Relaxed structures: InAs/In0.625Al0.0625Ga0.3125As on In0.75Al0.25As(001)

Each layer is strained to the substrate's lattice, and an alloy is one quasirandom cell.

Bulk In0.625Al0.0625Ga0.3125As, strained in its (001) plane (In0.625Al0.0625Ga0.3125As), relaxed in r2SCAN+rVV10:
{"group": "Pm", "cell": {"a": 8.458, "b": 8.458, "c": 11.728, "beta": 90.0}, "sites": [["Al", "1b", 0.5027, 0.5, 0.0579], ["As", "1a", 0.2499, 0, 0.4377], ["As", "1a", 0.2619, 0, 0.9421], ["As", "1a", 0.7372, 0, 0.9285], ["As", "1a", 0.7503, 0, 0.4325], ["As", "1b", 0.2493, 0.5, 0.9521], ["As", "1b", 0.2636, 0.5, 0.4479], ["As", "1b", 0.7375, 0.5, 0.4427], ["As", "1b", 0.7492, 0.5, 0.9383], ["As", "2c", 0.5015, 0.25, 0.1699], ["As", "2c", 0.5114, 0.2624, 0.69], ["As", "2c", 0.9883, 0.2498, 0.6995], ["As", "2c", 0.9994, 0.2628, 0.1803], ["Ga", "1a", 0.5037, 0, 0.0563], ["Ga", "1b", 0.5051, 0.5, 0.5677], ["Ga", "1b", 0.9958, 0.5, 0.0591], ["Ga", "2c", 0.7457, 0.2544, 0.8166], ["In", "1a", 0.5043, 0, 0.5667], ["In", "1a", 0.9953, 0, 0.058], ["In", "1a", 0.9959, 0, 0.5671], ["In", "1b", 0.9964, 0.5, 0.5676], ["In", "2c", 0.2538, 0.2547, 0.8168], ["In", "2c", 0.2553, 0.2544, 0.3086], ["In", "2c", 0.7456, 0.2545, 0.3072]]}

A superlattice of the two layers (2 Al, 48 As, 7 Ga and 39 In atoms), relaxed in r2SCAN:
96
Lattice="8.4584 0 0 0 8.4584 0 0 0 36.2108" pbc="T T T"
In 0 0.012 0.797
In 4.229 0.013 0.806
In 0 4.219 0.798
In 4.229 4.221 0.851
As 2.112 0.008 2.356
As 6.347 0.008 2.356
As 2.1 4.225 2.372
As 6.358 4.225 2.372
In 2.11 2.112 3.921
In 6.348 2.112 3.921
In 2.11 6.35 3.91
In 6.348 6.35 3.91
As 0 2.114 5.475
As 4.229 2.116 5.467
As 0 6.348 5.467
As 4.229 6.346 5.459
In 0 0 7.021
In 4.229 0 7.016
In 0 4.233 7.02
In 4.229 4.233 7.016
As 2.114 0.001 8.568
As 6.344 0.001 8.568
As 2.115 4.231 8.571
As 6.343 4.231 8.571
In 2.112 2.113 10.121
In 6.346 2.113 10.121
In 2.112 6.348 10.12
In 6.346 6.348 10.12
As 0 2.114 11.68
As 4.229 2.105 11.668
As 0 6.348 11.677
As 4.229 6.357 11.665
In 0 -0.001 13.237
In 4.229 0 13.236
In 0 4.233 13.229
In 4.229 4.232 13.193
As 2.134 4.234 14.756
As 6.325 4.234 14.756
As 2.115 8.457 14.794
As 6.344 8.457 14.794
In 2.137 2.132 16.319
In 6.321 2.132 16.319
In 2.137 6.33 16.332
In 6.321 6.33 16.332
As 0 2.203 17.835
As 4.229 2.114 17.915
As 0 6.256 17.856
As 4.229 6.347 17.935
Ga 0 4.219 19.24
Al 4.229 4.221 19.243
In 0 0.009 19.296
Ga 4.229 0.012 19.266
As 2.119 4.211 20.569
As 6.339 4.211 20.569
As 2.233 0.02 20.705
As 6.225 0.02 20.704
In 2.156 2.162 22.229
In 6.302 2.162 22.229
In 2.157 6.3 22.159
In 6.302 6.3 22.159
As 0 6.344 23.633
As 0 2.111 23.732
As 4.229 6.234 23.76
As 4.229 2.226 23.856
In 0 4.272 25.226
Ga 4.229 4.276 25.24
In 0 8.411 25.234
In 4.229 8.417 25.241
As 2.221 4.325 26.672
As 6.238 4.325 26.672
As 2.113 8.355 26.79
As 6.345 8.355 26.79
In 2.158 2.147 28.164
In 6.301 2.147 28.164
Ga 2.155 6.301 28.159
Ga 6.304 6.301 28.159
As 0 6.224 29.46
As 0 2.223 29.631
As 4.229 6.33 29.587
As 4.229 2.11 29.762
Ga 0 4.267 30.979
Al 4.229 4.258 31.007
In 0 8.409 30.96
Ga 4.229 8.411 31.008
As 2.112 4.259 32.323
As 6.346 4.259 32.323
As 2.204 8.434 32.406
As 6.255 8.434 32.406
In 2.132 2.141 33.896
In 6.327 2.141 33.896
In 2.132 6.322 33.951
In 6.327 6.322 33.951
As 0 2.116 35.433
As 4.229 2.138 35.473
As 0 6.344 35.474
As 4.229 6.325 35.513
